Relaxed surfaces of CrW (Cmmm)

Miller indices refer to the conventional cell with roughly a = 3.0 Å, b = 4.3 Å, c = 4.3 Å. A slab's termination, or an adsorbate's site, needn't be the most stable one. Unless it was free, the lattice is the bulk crystal's, which may come from another functional.

A (010) slab (4 Cr and 4 W atoms), relaxed in RPBE:
8
Lattice="3.0763 0 0 0 4.269 0 0 0 21.3313" pbc="T T F"
W 0 2.135 7.365
Cr 1.538 0 7.574
Cr 0 0 9.553
W 1.538 2.135 9.565
Cr 1.538 0 11.778
W 0 2.135 11.766
Cr 0 0 13.758
W 1.538 2.135 13.965

A (010) slab with N added as an adsorbate (16 Cr, 1 N and 16 W atoms, net moment 0.7 μB), relaxed in RPBE with the first 16 atoms held:
33
Lattice="6.1526 4.269 0 -6.1526 4.269 0 0 0 21.3313" pbc="T T F"
W -3.076 2.135 6.115
W 0 2.135 6.115
W 3.076 2.135 6.115
W 0 6.404 6.115
Cr -4.614 4.269 6.324
Cr -1.538 4.269 6.324
Cr 1.538 4.269 6.324
Cr 4.614 4.269 6.324
Cr 0 0 8.303
W -1.538 2.135 8.315
W 1.538 2.135 8.315
Cr -3.076 4.269 8.303
Cr 0 4.269 8.303
Cr 3.076 4.269 8.303
W -1.538 6.404 8.315
W 1.538 6.404 8.315
W 0.004 2.15 10.522
W 3.072 2.15 10.522
Cr -1.587 4.269 10.501
Cr 1.538 4.269 10.454
Cr 4.663 4.269 10.501
W 0.004 6.388 10.522
W 3.072 6.388 10.522
Cr -4.614 4.269 10.568
Cr -6.094 4.269 12.518
Cr -3.135 4.269 12.518
Cr -0.188 4.269 12.526
Cr 3.264 4.269 12.526
W -1.538 2.135 12.683
W 1.538 2.247 12.735
W 1.538 6.291 12.735
W -1.538 6.404 12.683
N 1.538 4.269 13.346

A (010) slab with N added as an adsorbate (16 Cr, 1 N and 16 W atoms, net moment 0.6 μB), relaxed in RPBE with the first 16 atoms held:
33
Lattice="6.1526 4.269 0 -6.1526 4.269 0 0 0 21.3313" pbc="T T F"
W -3.076 2.135 6.115
W 0 2.135 6.115
W 3.076 2.135 6.115
W 0 6.404 6.115
Cr -4.614 4.269 6.324
Cr -1.538 4.269 6.324
Cr 1.538 4.269 6.324
Cr 4.614 4.269 6.324
Cr 0 0 8.303
W -1.538 2.135 8.315
W 1.538 2.135 8.315
Cr -3.076 4.269 8.303
Cr 0 4.269 8.303
Cr 3.076 4.269 8.303
W -1.538 6.404 8.315
W 1.538 6.404 8.315
W -3.071 2.139 10.502
W 0 2.145 10.516
W 3.071 2.139 10.502
Cr -4.6 4.26 10.521
Cr -1.549 4.278 10.533
Cr 1.549 4.278 10.533
Cr 4.6 4.26 10.521
W 0 6.393 10.534
Cr 0 0.072 12.484
Cr -3.073 4.279 12.501
Cr 3.073 4.279 12.501
Cr 0 4.175 12.583
W -1.565 2.141 12.7
W 1.565 2.141 12.7
W -1.501 6.376 12.795
W 1.501 6.376 12.795
N 0 5.707 13.85

A (010) slab with O added as an adsorbate (16 Cr, 1 O and 16 W atoms, net moment 0.1 μB), relaxed in RPBE with the first 16 atoms held:
33
Lattice="6.1526 4.269 0 -6.1526 4.269 0 0 0 21.3313" pbc="T T F"
W -3.076 2.135 6.115
W 0 2.135 6.115
W 3.076 2.135 6.115
W 0 6.404 6.115
Cr -4.614 4.269 6.324
Cr -1.538 4.269 6.324
Cr 1.538 4.269 6.324
Cr 4.614 4.269 6.324
Cr 0 0 8.303
W -1.538 2.135 8.315
W 1.538 2.135 8.315
Cr -3.076 4.269 8.303
Cr 0 4.269 8.303
Cr 3.076 4.269 8.303
W -1.538 6.404 8.315
W 1.538 6.404 8.315
W -3.076 2.141 10.535
W 0.001 2.127 10.503
Cr -4.618 4.258 10.536
Cr -1.535 4.258 10.536
Cr 1.526 4.274 10.528
Cr 4.627 4.274 10.528
W -3.076 6.393 10.514
W -0.001 6.396 10.503
Cr 3.076 4.191 12.478
Cr 0.017 4.263 12.495
Cr 6.136 4.263 12.495
Cr -3.076 4.334 12.568
W 1.513 2.107 12.7
W -1.513 6.376 12.7
W -1.549 2.139 12.773
W 1.549 6.408 12.773
O -3.076 2.85 13.898
